Relaxed surfaces of MgCu2Te2 (R-3m)

Miller indices refer to the conventional cell with roughly a = 4.1 Å, c = 21.3 Å. A slab's termination, or an adsorbate's site, needn't be the most stable one. Unless it was free, the lattice is the bulk crystal's, which may come from another functional.

A (11-20) slab (12 Cu, 6 Mg and 12 Te atoms), relaxed in r2SCAN+rVV10:
30
Lattice="7.3331 0 0 2.4444 6.9881 0 0 0 24.9044" pbc="T T F"
Te 2.314 1.652 6.839
Te 7.464 5.336 6.839
Mg 0 0 7.646
Cu 7.559 2.804 7.721
Cu 2.218 4.184 7.721
Mg 3.667 0 8.731
Cu 3.397 2.579 9.147
Cu 6.38 4.409 9.147
Te 5.964 1.782 9.4
Te 3.814 5.206 9.4
Te 2.405 1.621 11.331
Te 7.372 5.368 11.331
Mg 0 0 11.454
Cu 7.375 2.785 11.56
Cu 2.402 4.203 11.56
Cu 3.709 2.785 13.344
Cu 6.069 4.203 13.344
Mg 3.667 0 13.45
Te 6.072 1.621 13.573
Te 3.706 5.368 13.573
Te 2.297 1.782 15.505
Te 7.48 5.206 15.505
Cu 7.064 2.579 15.757
Cu 2.714 4.409 15.757
Mg 0 0 16.173
Cu 3.893 2.804 17.183
Cu 5.885 4.184 17.183
Mg 3.667 0 17.259
Te 5.98 1.652 18.066
Te 3.797 5.336 18.066

A (10-11) slab (8 Cu, 4 Mg and 8 Te atoms), relaxed in r2SCAN+rVV10:
20
Lattice="4.2338 0 0 -2.1169 7.0942 0 0 0 26.9894" pbc="T T F"
Te 0 5.202 7.057
Mg 2.117 6.886 8.108
Cu 0 3.021 8.312
Cu 2.117 4.335 8.663
Te 2.117 1.706 8.938
Te 2.117 5.833 10.856
Cu 2.117 3.27 11.132
Mg 2.117 0.588 11.697
Cu 0 5.013 12.259
Te 0 2.454 12.547
Te 0 6.536 14.442
Cu 0 3.976 14.731
Mg 0 1.307 15.292
Cu 2.117 5.719 15.858
Te 2.117 3.156 16.134
Te 0 0.189 18.052
Cu 2.117 4.654 18.326
Cu 0 5.969 18.678
Mg 2.117 2.103 18.881
Te 0 3.787 19.933

A (01-15) slab (12 Cu, 6 Mg and 12 Te atoms), relaxed in r2SCAN+rVV10 with the first 14 atoms held:
30
Lattice="4.2338 0 0 2.1169 9.2832 0 0 0 30.0202" pbc="T T F"
Te 2.117 1.594 11.614
Cu 2.117 9.255 11.82
Cu 2.117 6.526 12.68
Te 4.234 4.904 12.886
Mg 4.234 2.042 13.63
Te 2.117 8.463 14.374
Cu 4.234 6.842 14.58
Cu 4.234 4.112 15.44
Te 2.117 2.491 15.646
Mg 4.234 8.912 16.39
Te 4.234 6.05 17.134
Cu 2.117 4.428 17.34
Cu 2.117 1.699 18.2
Te 4.234 0.077 18.406
Te 2.117 0.176 7.161
Cu 4.234 1.338 8.013
Mg 4.234 6.838 8.343
Te 4.234 3.947 8.685
Cu 2.117 2.317 8.992
Cu 4.234 9.177 9.746
Te 2.117 7.31 10.145
Mg 2.117 4.427 10.788
Mg 2.117 6.528 19.232
Te 2.117 3.644 19.875
Cu 4.234 1.777 20.274
Cu 2.117 8.638 21.028
Te 4.234 7.008 21.335
Mg 4.234 4.116 21.677
Cu 2.117 0.333 22.007
Te 4.234 1.495 22.859

A (01-12) slab (20 Cu, 10 Mg and 20 Te atoms), relaxed in r2SCAN+rVV10:
50
Lattice="7.4033 0 0 0 8.4675 0 0 0 31.6246" pbc="T T F"
Mg 7.156 8.461 7.907
Te 0.965 2.23 8.714
Te 0.963 6.223 8.71
Cu 2.487 4.227 8.847
Te 4.944 4.226 8.803
Te 4.679 8.461 8.883
Cu 2.064 8.46 9.592
Cu 3.461 2.14 9.813
Cu 3.461 6.314 9.811
Mg 6.061 2.213 10.555
Mg 6.061 6.238 10.555
Cu 1.35 1.925 11.365
Cu 1.353 6.529 11.36
Te 0.017 4.225 12.273
Te 7.233 8.46 12.26
Te 3.723 2.112 12.432
Te 3.724 6.347 12.426
Cu 2.246 8.457 13.188
Cu 2.396 4.236 13.315
Mg 5.029 4.213 14.043
Mg 4.894 0.006 14.103
Cu 0.238 4.249 14.932
Cu 0.151 8.438 14.891
Te 6.131 6.34 15.705
Te 6.204 2.116 15.753
Te 2.55 0.001 15.871
Te 2.623 4.244 15.92
Cu 1.2 2.147 16.733
Cu 1.112 6.335 16.692
Mg 3.86 2.11 17.521
Mg 3.725 6.371 17.581
Cu 6.357 6.348 18.309
Cu 6.508 2.128 18.437
Te 5.03 0.005 19.192
Te 5.029 4.238 19.198
Te 1.521 2.125 19.365
Te 1.333 6.359 19.352
Cu 0 0.192 20.26
Cu 7.4 4.056 20.265
Mg 2.692 4.346 21.07
Mg 2.693 8.372 21.07
Cu 5.293 4.271 21.814
Cu 5.293 8.444 21.812
Cu 6.69 2.124 22.033
Te 4.074 2.123 22.742
Te 3.81 6.359 22.821
Cu 6.266 6.357 22.778
Te 0.387 4.361 22.914
Te 0.385 8.355 22.911
Mg 1.597 2.123 23.718
